Relaxed point defects in TeSnBi2O8 (P-1)

Each is one defect in a periodic cell, named by the atoms that it adds and removes. Nearby atoms may have rearranged, and its site needn't be the most stable one. Unless it was free, the lattice is the bulk crystal's, which may come from another functional.

O in place of one Bi atom (Bi9O41Sn5Te5, charge -5), loosely relaxed in r2SCAN:
60
Lattice="8.3224 -4.598 -0.0749 -5.9515 -5.166 5.4318 -1.5446 -8.6245 -5.2195" pbc="T T T"
O -1.798 -8.657 -3.892
O 2.67 -10.022 -3.549
O 6.056 -10.112 -3.165
O -0.204 -10.383 -2.766
Sn 2.786 -13.496 -2.583
Sn 1.145 -8.919 -2.62
O 2.572 -7.531 -2.443
O 4.379 -12.359 -2.309
O -2.145 -12.082 -2.33
Bi -2.196 -9.575 -2.093
Bi 4.549 -10.366 -1.699
O 5.969 -7.906 -1.691
O 1.323 -12.38 -1.621
O -5.049 -12.331 -1.575
O -0.387 -7.949 -1.568
Bi 2.575 -5.691 -1.394
O -0.08 -5.3 -0.904
O 6.316 -5.324 -0.949
Bi -0.183 -15.062 -0.801
O 1.773 -9.744 -0.834
O -2.945 -14.429 -0.741
O 3.291 -14.345 -0.747
O 4.016 -6.792 -0.159
O -2.362 -6.748 -0.195
O 1.36 -16.27 -0.065
O -0.558 -11.2 -0.073
O 2.214 -2.135 -0.094
Te 5.934 -6.972 -0.036
Te 4.115 -2.314 -0.043
Te -5.081 -11.452 0.142
Te 1.312 -11.387 0.056
Te -0.496 -6.904 0.063
O 3.2 -11.557 0.228
O -3.206 -11.379 0.218
O 1.431 -7.04 0.213
O -0.471 -2.538 0.228
O -1.537 -16.404 0.267
O 5.57 -8.627 0.832
O -5.14 -13.242 0.917
O 3.709 -4.002 0.853
O 0.954 -13.058 0.966
O -0.866 -8.473 1.054
Bi -1.756 -12.525 1.236
Bi 2.865 -8.133 1.509
Bi 1.043 -3.647 1.499
Bi -3.763 -7.975 1.65
O 1.29 -10.374 1.719
O 5.758 -6.12 1.694
O -0.509 -5.851 1.679
O -5.196 -10.607 1.86
O -1.692 -10.823 2.529
O 2.839 -6.209 2.474
O -3.538 -6.126 2.538
Sn 1.588 -14.062 2.718
Sn -2.047 -4.846 2.715
Sn -0.251 -9.453 2.763
O -5.309 -8.144 3.102
O 1.216 -8.118 3.053
O -1.878 -8.481 3.71
Bi -5.409 -5.72 4.946

O in place of one Bi atom (Bi9O41Sn5Te5, charge -2, atomic moments summing to 0.8 μB), loosely relaxed in r2SCAN:
60
Lattice="8.3224 -4.598 -0.0749 -5.9515 -5.166 5.4318 -1.5446 -8.6245 -5.2195" pbc="T T T"
O 2.619 -9.987 -3.604
O 5.883 -9.948 -3.106
O -0.372 -10.28 -2.872
O 5.597 -12.513 -2.84
Sn 1.1 -8.907 -2.658
Sn 2.83 -13.576 -2.615
O 4.393 -12.136 -2.383
O 2.605 -7.571 -2.43
O -2.12 -12.145 -2.284
O 1.38 -12.382 -1.676
O 6.012 -7.906 -1.635
O -0.387 -7.981 -1.54
Bi -2.02 -10.136 -1.421
Bi 4.651 -9.965 -1.409
Bi 2.648 -5.676 -1.412
Bi -0.229 -15.023 -0.954
O -0.127 -5.289 -0.952
O 6.397 -5.315 -0.975
O 1.744 -9.762 -0.871
O -3.003 -14.457 -0.772
O 3.521 -14.38 -0.833
O 4.067 -6.765 -0.152
O -2.399 -6.74 -0.162
O 2.247 -2.236 -0.161
O -0.561 -11.252 -0.122
Te 4.185 -2.35 -0.051
O 1.321 -16.024 0.03
Te 1.358 -11.412 0.009
Te -0.487 -6.899 0.034
Te 5.994 -6.901 0.002
O 3.261 -11.578 0.13
Te -5.138 -11.491 0.137
O -1.476 -16.382 0.245
O -3.214 -11.533 0.213
O 1.433 -6.989 0.2
O -0.407 -2.473 0.226
O 5.612 -8.618 0.829
O 0.981 -13.057 0.919
O 3.765 -4.01 0.872
O -5.313 -13.202 0.969
O -0.909 -8.489 1.025
Bi -1.774 -12.691 1.346
Bi 2.834 -8.119 1.44
Bi 1.074 -3.614 1.443
Bi -3.688 -8.069 1.457
O 1.321 -10.425 1.687
O 5.862 -6.101 1.725
O -0.528 -5.849 1.659
O -5.122 -10.491 1.814
O -1.663 -10.866 2.481
O -3.57 -6.214 2.519
O 2.868 -6.243 2.466
Sn 1.588 -14.097 2.651
Sn -2.067 -4.877 2.705
Sn -0.236 -9.477 2.75
O -5.314 -8.086 3.025
O 1.229 -8.133 2.981
O -1.853 -8.53 3.705
O -3.583 -3.796 3.651
Bi -5.185 -6.231 4.182

O in place of one Bi atom (Bi9O41Sn5Te5, charge -4, atomic moments summing to 0.8 μB), loosely relaxed in r2SCAN:
60
Lattice="8.3224 -4.598 -0.0749 -5.9515 -5.166 5.4318 -1.5446 -8.6245 -5.2195" pbc="T T T"
O -1.646 -8.839 -3.859
O 2.63 -10.025 -3.547
O 6.079 -10.128 -3.141
O -0.298 -10.304 -2.857
Sn 2.797 -13.479 -2.584
Sn 1.113 -8.882 -2.621
O 2.56 -7.511 -2.439
O 4.433 -12.388 -2.311
O -2.171 -12.058 -2.316
Bi -2.261 -9.709 -1.928
O 1.31 -12.347 -1.651
Bi 4.557 -10.378 -1.706
O 5.956 -7.899 -1.688
O -5.085 -12.348 -1.568
O -0.426 -7.941 -1.554
Bi 2.591 -5.672 -1.385
O 1.729 -9.736 -0.85
O -0.075 -5.278 -0.902
O 6.377 -5.323 -0.939
Bi -0.173 -15.058 -0.809
O 3.332 -14.358 -0.771
O -2.957 -14.433 -0.742
O -0.585 -11.191 -0.1
O 4.037 -6.754 -0.141
O -2.378 -6.718 -0.147
O 2.224 -2.191 -0.115
O 1.339 -16.26 -0.022
Te 1.292 -11.377 0.045
Te 5.951 -6.965 -0.03
Te 4.145 -2.32 -0.035
Te -0.501 -6.885 0.063
O 3.185 -11.557 0.205
Te -5.109 -11.459 0.154
O -3.22 -11.385 0.205
O 1.427 -7.014 0.214
O -0.447 -2.585 0.198
O -1.51 -16.386 0.301
O 5.565 -8.611 0.85
O -5.151 -13.246 0.909
O 3.727 -4.003 0.851
O 0.942 -13.053 0.952
O -0.875 -8.446 1.07
Bi -1.773 -12.523 1.256
Bi 2.865 -8.105 1.497
Bi 1.015 -3.682 1.513
Bi -3.783 -7.967 1.623
O 1.283 -10.38 1.713
O 5.816 -6.099 1.706
O -0.509 -5.802 1.681
O -5.185 -10.55 1.854
O -1.682 -10.813 2.531
O 2.858 -6.198 2.477
O -3.582 -6.126 2.583
Sn 1.58 -14.042 2.725
Sn -2.069 -4.844 2.725
Sn -0.239 -9.445 2.767
O -5.348 -8.061 3.102
O 1.231 -8.116 3.053
O -1.851 -8.479 3.722
Bi -5.293 -5.943 4.702

O in place of one Te atom (Bi10O41Sn5Te4, charge +2, atomic moments summing to 1.7 μB), loosely relaxed in r2SCAN:
60
Lattice="8.3224 -4.598 -0.0749 -5.9515 -5.166 5.4318 -1.5446 -8.6245 -5.2195" pbc="T T T"
O -0.613 -8.546 -4.241
Bi 6.1 -11.836 -4.09
O 2.528 -9.871 -3.627
O 4.552 -14.527 -3.545
O 6.142 -10.152 -2.861
Sn 3.012 -13.453 -2.611
O 4.514 -12.025 -2.625
O -0.339 -10.524 -2.634
Sn 0.946 -8.969 -2.609
Sn 7.493 -8.73 -2.581
O 2.373 -7.518 -2.452
O -2.216 -12.192 -2.286
O 5.907 -7.795 -1.703
O -0.587 -7.971 -1.598
O 1.426 -12.556 -1.534
Bi 4.414 -10.236 -1.363
Bi -0.086 -14.797 -1.274
Bi -2.069 -10.294 -1.337
Bi 2.616 -5.64 -1.321
O -0.069 -5.308 -0.982
O 1.678 -9.833 -0.86
O 6.485 -5.202 -0.907
O -3.068 -14.441 -0.763
O -4.173 -9.344 -0.783
O -2.439 -6.702 -0.089
O 4.095 -6.663 -0.1
O 2.188 -2.184 -0.1
O 1.181 -15.855 0.001
O -0.655 -11.394 -0.017
Te -0.505 -6.907 0.026
Te 5.99 -6.859 0.008
Te 1.305 -11.466 0.069
O -0.421 -2.568 0.093
O -1.457 -16.16 0.219
O 3.246 -11.572 0.152
O 1.392 -7.047 0.187
O -3.376 -11.736 0.272
O -4.646 -11.407 0.686
O 5.586 -8.531 0.862
O 3.771 -3.926 0.92
O 0.956 -13.102 1.035
O -0.995 -8.515 1
Bi -3.579 -8.133 1.325
Bi 2.892 -8.175 1.439
Bi 0.994 -3.655 1.38
Bi -1.761 -12.728 1.615
O -0.53 -5.852 1.634
O -4.677 -10.551 1.701
O 1.292 -10.467 1.724
O -3.567 -6.293 2.479
O 3.179 -6.308 2.533
O -1.705 -10.823 2.55
Sn -2.087 -4.952 2.667
Sn -0.233 -9.438 2.753
O 1.24 -8.08 2.916
O -5.16 -8.187 3.002
O -3.966 -4.257 3.496
O -1.82 -8.499 3.758
Bi -5.169 -6.225 4.155
Te -1.838 -7.453 5.383

O in place of one Te atom (Bi10O41Sn5Te4, charge +4, atomic moments summing to 1.7 μB), loosely relaxed in r2SCAN:
60
Lattice="8.3224 -4.598 -0.0749 -5.9515 -5.166 5.4318 -1.5446 -8.6245 -5.2195" pbc="T T T"
O -0.634 -8.559 -4.241
Bi 6.029 -11.928 -4.02
O 2.526 -9.838 -3.65
O 4.676 -14.39 -3.555
O 6.094 -10.16 -2.891
Sn 3.027 -13.435 -2.595
O 4.361 -11.906 -2.636
O -0.366 -10.544 -2.643
Sn 0.922 -8.967 -2.641
Sn 7.456 -8.737 -2.59
O 2.291 -7.472 -2.515
O -2.235 -12.171 -2.274
O 5.884 -7.859 -1.635
O 1.402 -12.6 -1.517
O -0.724 -8.139 -1.542
Bi -2.002 -10.305 -1.353
Bi 4.389 -10.159 -1.365
Bi 2.626 -5.623 -1.323
Bi -0.056 -14.843 -1.232
O -0.072 -5.398 -1.078
O 1.698 -9.866 -0.918
O 6.546 -5.239 -0.934
O -3.023 -14.47 -0.768
O -3.682 -9.194 -0.823
O -2.469 -6.648 -0.079
O 4.108 -6.615 -0.055
O 2.182 -2.199 -0.077
O -0.685 -11.316 -0.003
Te -0.545 -6.911 0.031
Te 6.001 -6.852 0.028
Te 4.113 -2.316 -0.033
O 1.194 -15.913 0.103
O 3.25 -11.632 0.097
Te 1.303 -11.463 0.054
O -0.419 -2.621 0.093
O -1.445 -16.229 0.219
O -3.343 -11.677 0.182
O 1.338 -7.114 0.169
O -4.574 -11.213 0.588
O 0.886 -13.089 1.028
O 5.542 -8.453 0.985
O 3.727 -3.934 0.951
O -1.136 -8.489 1.065
Bi -3.574 -8.108 1.276
Bi 0.989 -3.707 1.372
Bi 2.906 -8.181 1.451
Bi -1.844 -12.744 1.586
O -4.51 -10.343 1.624
O -0.53 -5.789 1.594
O 1.298 -10.443 1.685
O -3.532 -6.364 2.489
O -1.697 -10.865 2.575
O 3.291 -6.37 2.64
Sn -2.096 -4.967 2.699
Sn -0.239 -9.459 2.766
O 1.243 -8.09 2.915
O -5.179 -8.193 2.953
O -4.04 -4.317 3.516
O -1.83 -8.559 3.798
Bi -5.178 -6.275 4.168

O in place of one Te atom (Bi10O41Sn5Te4, charge -2, atomic moments summing to 1.7 μB), loosely relaxed in r2SCAN:
60
Lattice="8.3224 -4.598 -0.0749 -5.9515 -5.166 5.4318 -1.5446 -8.6245 -5.2195" pbc="T T T"
O -0.006 -8.307 -4.381
Bi 6.146 -12.189 -3.838
O 2.632 -9.944 -3.604
O 4.371 -14.614 -3.512
O 6.16 -10.27 -2.886
Sn 2.84 -13.484 -2.66
O -0.394 -10.436 -2.688
Sn 0.965 -8.963 -2.7
Sn 7.542 -8.826 -2.602
O 2.391 -7.536 -2.466
O -2.148 -12.225 -2.306
O 4.379 -12.222 -2.299
O -0.537 -7.851 -1.658
O 6.009 -7.834 -1.699
O 1.341 -12.506 -1.602
Bi -0.386 -14.811 -1.448
Bi 4.457 -10.288 -1.353
Bi 2.536 -5.695 -1.376
Bi -2.156 -10.382 -1.166
O 1.751 -9.866 -0.92
O 6.337 -5.212 -0.889
O -2.961 -14.41 -0.747
O 3.25 -14.404 -0.717
O -0.184 -5.212 -0.738
O -5.616 -11.021 -0.224
O 2.326 -2.185 -0.153
O 4.082 -6.808 -0.148
O 1.354 -15.568 -0.041
O -0.549 -11.358 -0.035
Te 5.989 -6.887 -0.027
O -2.412 -6.751 -0.036
Te 1.347 -11.479 0.055
Te -0.507 -6.93 0.068
Te -3.251 -16.088 0.161
O -3.174 -11.607 0.217
O 3.273 -11.622 0.196
O 1.385 -7.099 0.166
O -0.426 -2.367 0.225
O -1.323 -16.153 0.284
O 3.87 -3.954 0.829
O -2.641 -4.012 0.859
O 1.042 -13.099 1.025
O -0.877 -8.592 0.963
Bi 0.992 -3.53 1.331
Bi -1.917 -12.7 1.412
Bi 2.977 -8.208 1.447
Bi -3.667 -8.21 1.527
O 1.342 -10.443 1.696
O -0.495 -5.996 1.798
O -4.935 -10.209 2.247
O 2.917 -6.227 2.347
O -1.73 -10.839 2.546
O -3.431 -6.386 2.563
Sn -0.212 -9.526 2.73
Sn -2.114 -4.889 2.67
O 1.292 -8.166 2.996
O -5.224 -8.071 3.12
O -3.88 -4.053 3.325
O -1.691 -8.429 3.717
Bi -4.912 -5.924 4.25

O in place of one Te atom (Bi10O41Sn5Te4, charge -4), loosely relaxed in r2SCAN:
60
Lattice="8.3224 -4.598 -0.0749 -5.9515 -5.166 5.4318 -1.5446 -8.6245 -5.2195" pbc="T T T"
Te 2.695 -10.979 -5.219
O 0.054 -8.361 -4.325
Bi 6.263 -12.155 -3.853
O 2.621 -9.93 -3.601
O 4.439 -14.566 -3.507
O 6.218 -10.206 -2.935
O -0.363 -10.481 -2.652
Sn 0.967 -8.976 -2.673
Sn 2.997 -13.446 -2.452
O 4.373 -11.953 -2.505
Sn -0.674 -4.237 -2.534
O 2.436 -7.58 -2.426
O -2.193 -12.234 -2.285
O -0.522 -7.814 -1.653
O 1.38 -12.481 -1.572
O 6.056 -7.902 -1.626
Bi 2.441 -5.651 -1.515
Bi 4.516 -10.183 -1.4
Bi -0.237 -14.859 -1.318
Bi -2.283 -10.352 -1.138
O 1.671 -9.807 -0.878
O 6.367 -5.248 -0.921
O -2.987 -14.465 -0.715
O -4.384 -9.35 -0.675
O -0.164 -5.202 -0.713
O -5.73 -11.466 -0.612
O 1.255 -16.061 -0.204
O 4.093 -6.772 -0.167
O -2.427 -6.706 -0.069
O 2.302 -2.294 -0.149
O -0.564 -11.412 -0.014
Te 5.989 -6.887 0.012
Te 1.322 -11.453 0.07
Te -0.54 -6.92 0.072
O -3.203 -11.678 0.212
O 3.239 -11.448 0.214
O 1.372 -7.057 0.171
O -1.328 -16.198 0.268
O -0.417 -2.431 0.264
O -0.91 -8.6 0.926
O 5.602 -8.55 0.931
O 3.882 -3.971 0.945
O 1.135 -13.139 0.979
Bi -1.921 -12.733 1.394
Bi -3.903 -8.359 1.365
Bi 2.928 -8.106 1.381
Bi 1.047 -3.572 1.423
O 1.278 -10.441 1.714
O -0.534 -6.02 1.793
O -4.929 -10.278 2.192
O 3.004 -6.186 2.408
O -1.747 -10.845 2.507
O -3.578 -6.185 2.572
Sn -0.257 -9.508 2.722
Sn -2.077 -4.958 2.719
O 1.199 -8.103 2.883
O -5.333 -7.899 3.067
O -4.023 -3.896 3.575
O -1.719 -8.481 3.765
Bi -5.024 -6.075 4.258

O in place of one Te atom (Bi10O41Sn5Te4, charge -6), loosely relaxed in r2SCAN:
60
Lattice="8.3224 -4.598 -0.0749 -5.9515 -5.166 5.4318 -1.5446 -8.6245 -5.2195" pbc="T T T"
O 0.075 -8.375 -4.331
Bi 6.278 -12.122 -3.938
O 2.57 -9.96 -3.617
O 6.171 -10.255 -2.839
Sn 2.891 -13.488 -2.65
O -0.32 -10.556 -2.689
Sn 0.958 -9.025 -2.659
O 4.25 -12.036 -2.48
Sn -0.705 -4.268 -2.533
O 2.43 -7.626 -2.425
O -2.173 -12.28 -2.348
O 6.028 -7.843 -1.733
O -0.504 -7.856 -1.639
O 1.397 -12.52 -1.549
Bi 2.424 -5.732 -1.439
Bi 4.461 -10.319 -1.321
Bi -0.115 -14.933 -1.129
Bi -2.195 -10.43 -1.147
O 3.403 -14.584 -1.019
O 1.698 -9.871 -0.884
O 6.324 -5.236 -0.941
O -3.069 -14.445 -0.72
O -0.223 -5.213 -0.695
O -3.927 -9.135 -0.328
O 4.083 -6.829 -0.173
O 2.247 -2.253 -0.199
Te 5.986 -6.911 -0.062
O -2.443 -6.823 -0.056
O 1.15 -16.064 0.002
O -0.536 -11.446 -0.004
Te 4.159 -2.331 -0.049
Te 1.361 -11.505 0.089
Te -0.552 -6.951 0.092
O -3.157 -11.77 0.176
O 1.344 -7.089 0.166
O -0.435 -2.39 0.24
O -1.464 -16.243 0.294
O 3.253 -11.505 0.324
O -2.632 -4.038 0.83
O -0.882 -8.656 0.926
O 3.742 -3.983 0.853
O 1.093 -13.192 0.984
Bi 0.961 -3.619 1.331
Bi -1.902 -12.768 1.426
Bi 3.004 -8.18 1.501
O 5.919 -5.984 1.616
O 1.267 -10.484 1.723
Bi -3.768 -8.33 1.731
O -0.605 -6.051 1.78
O -4.938 -10.331 2.292
O 2.906 -6.213 2.358
O -1.763 -10.871 2.514
O -3.505 -6.328 2.617
Sn -0.255 -9.521 2.722
Sn -2.152 -4.9 2.693
O 1.229 -8.153 2.937
O -5.408 -7.898 3.13
O -3.878 -3.961 3.296
O -1.759 -8.488 3.723
Bi -4.944 -5.871 4.241

O in place of one Te atom (Bi10O41Sn5Te4, charge -8), loosely relaxed in r2SCAN:
60
Lattice="8.3224 -4.598 -0.0749 -5.9515 -5.166 5.4318 -1.5446 -8.6245 -5.2195" pbc="T T T"
Te 2.68 -11.148 -5.112
O 0.184 -8.312 -4.36
Bi 6.35 -12.022 -4.048
O 4.367 -14.703 -3.461
O 2.694 -9.814 -3.329
O 6.214 -10.223 -2.887
O 4.215 -11.994 -2.753
O -0.243 -10.524 -2.727
Sn 0.987 -8.954 -2.628
Sn -0.691 -4.224 -2.503
O -2.191 -12.2 -2.361
O 2.405 -7.507 -2.409
Sn 2.926 -13.667 -2.299
O 6.047 -7.857 -1.67
O -0.507 -7.828 -1.656
O 1.387 -12.502 -1.502
Bi 4.365 -10.324 -1.521
Bi -0.349 -14.854 -1.372
Bi 2.522 -5.635 -1.423
Bi -2.179 -10.326 -1.235
O 6.283 -5.247 -0.855
O 1.628 -9.83 -0.787
O -3.962 -9.051 -0.77
O -2.934 -14.268 -0.705
O -0.215 -5.184 -0.683
O 2.528 -14.931 -0.455
O 1.271 -15.682 -0.206
O 4.096 -6.863 -0.155
O 2.179 -2.375 -0.164
O -2.439 -6.768 -0.123
O -0.571 -11.42 -0.011
Te 5.995 -6.94 0.013
Te 1.299 -11.493 0.127
Te -0.562 -6.933 0.078
O -1.09 -16.203 0.159
O -3.211 -11.506 0.192
O 1.328 -7.073 0.17
O 3.22 -11.514 0.261
O -0.43 -2.406 0.255
O -0.919 -8.645 0.912
O -2.635 -4.062 0.882
O 0.993 -13.12 1.076
O 3.609 -4.183 1.099
Bi -2.057 -12.788 1.291
Bi -3.807 -8.393 1.42
Bi 1.066 -3.626 1.356
Bi 2.994 -8.212 1.472
O 1.267 -10.488 1.769
O -0.594 -6.065 1.792
O -4.918 -10.287 2.321
O 2.903 -6.285 2.335
O -1.737 -10.939 2.517
O -3.379 -6.461 2.623
Sn -0.284 -9.561 2.728
Sn -2.132 -4.908 2.752
O 1.195 -8.178 2.894
O -5.382 -7.867 3.012
O -3.92 -4.052 3.27
O -1.793 -8.648 3.705
Bi -4.896 -6.038 4.183

O in place of one Te atom (Bi10O41Sn5Te4, charge +3, atomic moments summing to 0.9 μB), loosely relaxed in r2SCAN:
60
Lattice="8.3224 -4.598 -0.0749 -5.9515 -5.166 5.4318 -1.5446 -8.6245 -5.2195" pbc="T T T"
O -0.594 -8.512 -4.2
Bi 6.07 -11.846 -4.079
O 2.501 -9.853 -3.639
O 4.596 -14.517 -3.521
O 6.103 -10.156 -2.855
O 4.411 -11.958 -2.653
O -0.372 -10.542 -2.651
Sn 3.024 -13.45 -2.639
Sn 0.919 -8.959 -2.624
Sn 7.452 -8.725 -2.578
O 2.304 -7.478 -2.494
O -2.226 -12.185 -2.292
O 5.876 -7.815 -1.677
O 1.436 -12.591 -1.524
O -0.686 -8.146 -1.5
Bi -2.009 -10.332 -1.359
Bi -0.069 -14.804 -1.251
Bi 4.39 -10.215 -1.347
Bi 2.623 -5.632 -1.309
O -0.074 -5.399 -1.06
O 1.699 -9.863 -0.906
O 6.489 -5.22 -0.894
O -3.078 -14.455 -0.771
O -3.657 -9.231 -0.832
O -2.452 -6.659 -0.058
O 4.089 -6.648 -0.067
O 2.163 -2.203 -0.084
O 1.178 -15.852 0.043
O -0.677 -11.331 -0.02
Te -0.534 -6.924 0.045
Te 5.981 -6.87 0.023
Te 4.094 -2.291 -0.046
O 3.257 -11.64 0.127
Te 1.322 -11.469 0.06
O -0.432 -2.607 0.085
O -1.473 -16.173 0.213
O -3.317 -11.703 0.187
O 1.354 -7.11 0.185
O -4.56 -11.231 0.563
O 5.561 -8.518 0.898
O 3.739 -3.932 0.922
O 0.882 -13.073 1.038
O -1.081 -8.483 1.088
Bi -3.535 -8.129 1.342
Bi 0.988 -3.695 1.341
Bi 2.89 -8.192 1.466
Bi -1.822 -12.736 1.61
O -4.531 -10.421 1.616
O -0.527 -5.803 1.614
O 1.291 -10.438 1.692
O -3.575 -6.311 2.483
O -1.705 -10.846 2.577
O 3.242 -6.339 2.599
Sn -2.106 -4.959 2.673
Sn -0.239 -9.45 2.785
O 1.236 -8.085 2.933
O -5.19 -8.198 2.993
O -3.97 -4.277 3.51
O -1.847 -8.533 3.78
Bi -5.186 -6.243 4.156

O in place of one Te atom (Bi10O41Sn5Te4, charge +1, atomic moments summing to 2.5 μB), loosely relaxed in r2SCAN:
60
Lattice="8.3224 -4.598 -0.0749 -5.9515 -5.166 5.4318 -1.5446 -8.6245 -5.2195" pbc="T T T"
O -0.553 -8.489 -4.205
Bi 6.111 -11.857 -4.076
O 4.491 -14.563 -3.571
O 2.533 -9.873 -3.629
O 6.146 -10.179 -2.847
Sn 2.945 -13.465 -2.674
O -0.311 -10.523 -2.645
Sn 0.955 -8.966 -2.607
Sn 7.51 -8.752 -2.592
O 4.546 -12.123 -2.537
O 2.388 -7.521 -2.449
O -2.194 -12.17 -2.296
O 5.911 -7.792 -1.746
O -0.537 -7.941 -1.586
O 1.41 -12.543 -1.549
Bi -0.117 -14.801 -1.27
Bi -2.021 -10.269 -1.324
Bi 4.438 -10.268 -1.317
Bi 2.599 -5.655 -1.32
O -0.074 -5.295 -0.954
O 1.69 -9.839 -0.85
O -4.42 -9.482 -0.861
O 6.397 -5.196 -0.902
O -3.046 -14.408 -0.765
O -2.412 -6.731 -0.074
O 4.068 -6.711 -0.118
O 2.191 -2.149 -0.127
O 1.162 -15.869 -0.009
O -0.628 -11.413 -0.01
Te -0.482 -6.913 0.043
Te 5.973 -6.866 -0.021
Te 1.325 -11.484 0.07
O -0.446 -2.547 0.086
O 3.265 -11.565 0.188
O 1.417 -7.029 0.194
O -1.468 -16.159 0.263
O -3.343 -11.644 0.329
O -4.642 -11.462 0.748
O 5.601 -8.571 0.792
O 3.763 -3.916 0.874
O 0.99 -13.136 1.018
O -0.91 -8.523 1
Bi 0.987 -3.619 1.345
Bi 2.901 -8.183 1.447
Bi -3.569 -8.118 1.438
Bi -1.743 -12.725 1.618
O -4.761 -10.553 1.722
O 1.295 -10.505 1.741
O -0.515 -5.86 1.655
O 3.087 -6.283 2.474
O -3.561 -6.241 2.481
O -1.709 -10.819 2.552
Sn -0.229 -9.448 2.749
Sn -2.07 -4.913 2.65
O 1.248 -8.1 2.938
O -5.162 -8.205 3.032
O -3.883 -4.145 3.44
O -1.813 -8.445 3.722
Bi -5.188 -6.183 4.109
Te -1.849 -7.424 5.363

O in place of one Te atom (Bi10O41Sn5Te4, charge +5, atomic moments summing to 0.9 μB), loosely relaxed in r2SCAN:
60
Lattice="8.3224 -4.598 -0.0749 -5.9515 -5.166 5.4318 -1.5446 -8.6245 -5.2195" pbc="T T T"
O -0.746 -8.68 -4.414
Bi 5.862 -12.027 -3.893
O 4.684 -14.173 -3.682
O 2.469 -9.794 -3.72
O 6.007 -10.169 -2.88
O -0.447 -10.349 -2.749
Sn 2.956 -13.415 -2.624
Sn 7.426 -8.781 -2.61
O 4.234 -11.865 -2.533
Sn 1.025 -8.953 -2.516
O 2.388 -7.48 -2.461
O -2.177 -12.142 -2.238
O -0.66 -8.009 -1.656
O 1.347 -12.543 -1.567
O 5.901 -7.914 -1.553
Bi 4.415 -10.129 -1.256
Bi 2.689 -5.577 -1.333
Bi -1.96 -10.31 -1.244
Bi 0.008 -14.958 -1.096
O -0.027 -5.336 -1.101
O 1.735 -9.876 -0.864
O -2.959 -14.461 -0.806
O -3.627 -9.211 -0.845
O 2.149 -2.204 -0.172
O -0.613 -11.322 0.012
Te -0.473 -6.87 -0.015
Te 6.036 -6.829 0.029
O -2.397 -6.6 -0.034
O 4.175 -6.512 -0.039
O 3.281 -11.71 0.091
Te 1.368 -11.51 0.073
O 1.41 -7.058 0.123
O -1.5 -16.305 0.241
O 1.161 -16.242 0.179
O -3.366 -11.722 0.17
O -0.395 -2.607 0.151
O -4.668 -11.363 0.6
O -0.973 -8.497 0.937
O 3.652 -3.898 0.923
O 0.921 -13.153 0.998
O 5.534 -8.309 1.156
Bi -3.486 -8.082 1.363
Bi -1.885 -12.769 1.539
Bi 2.885 -8.177 1.463
Bi 1.061 -3.682 1.451
O -4.694 -10.521 1.595
O -0.454 -5.748 1.561
O 1.377 -10.464 1.691
O -1.658 -10.861 2.533
O -3.578 -6.199 2.492
Sn -0.213 -9.451 2.667
O 3.338 -6.407 2.725
Sn -2.001 -4.982 2.664
O 1.192 -8.03 2.852
O -5.287 -8.095 2.954
O -1.813 -8.534 3.736
O -4.508 -4.458 3.664
Bi -5.294 -6.347 4.159
O 0.769 -10.466 4.346
Te -1.865 -7.458 5.346

O in place of one Te atom (Bi10O41Sn5Te4, charge -1, atomic moments summing to 2.6 μB), loosely relaxed in r2SCAN:
60
Lattice="8.3224 -4.598 -0.0749 -5.9515 -5.166 5.4318 -1.5446 -8.6245 -5.2195" pbc="T T T"
O 0.087 -8.343 -4.355
Bi 5.977 -12.183 -3.842
O 2.619 -9.938 -3.593
O 4.367 -14.579 -3.52
O 6.129 -10.286 -2.875
O -0.429 -10.292 -2.817
Sn 2.813 -13.469 -2.66
Sn 7.528 -8.854 -2.598
Sn 1.043 -8.958 -2.548
O 2.429 -7.518 -2.448
O -2.142 -12.193 -2.323
O 4.365 -12.201 -2.31
O 5.996 -7.845 -1.697
O 1.337 -12.463 -1.606
O -0.496 -7.844 -1.628
Bi -0.415 -14.805 -1.464
Bi 2.554 -5.663 -1.368
Bi 4.48 -10.259 -1.295
Bi -2.178 -10.381 -1.15
O 6.32 -5.204 -0.88
O -2.944 -14.409 -0.754
O 1.779 -9.863 -0.841
O 3.243 -14.402 -0.721
O -0.188 -5.198 -0.728
O -5.617 -11.008 -0.231
O 2.298 -2.148 -0.19
O 4.075 -6.787 -0.141
O 1.379 -15.58 -0.041
O -0.529 -11.333 -0.048
Te 5.978 -6.881 -0.027
O -2.394 -6.762 -0.03
Te 1.361 -11.505 0.089
Te -0.483 -6.921 0.078
Te -3.29 -16.067 0.161
O 3.286 -11.663 0.191
O -3.171 -11.63 0.219
O 1.407 -7.071 0.178
O -0.441 -2.376 0.183
O -1.352 -16.159 0.302
O 5.656 -8.594 0.805
O 3.832 -3.935 0.831
O 1.025 -13.13 1.027
O -0.857 -8.576 0.984
Bi 0.984 -3.494 1.305
Bi -1.887 -12.701 1.424
Bi 2.988 -8.186 1.449
Bi -3.625 -8.264 1.481
O 1.364 -10.49 1.747
O -0.475 -5.974 1.812
O -4.95 -10.294 2.227
O 2.916 -6.225 2.371
O -1.722 -10.829 2.542
O -3.417 -6.422 2.494
Sn -0.209 -9.518 2.741
Sn -2.11 -4.887 2.678
O 1.294 -8.165 3.009
O -5.18 -8.168 3.069
O -3.886 -4.12 3.349
O -1.697 -8.42 3.725
Bi -4.963 -6.039 4.035
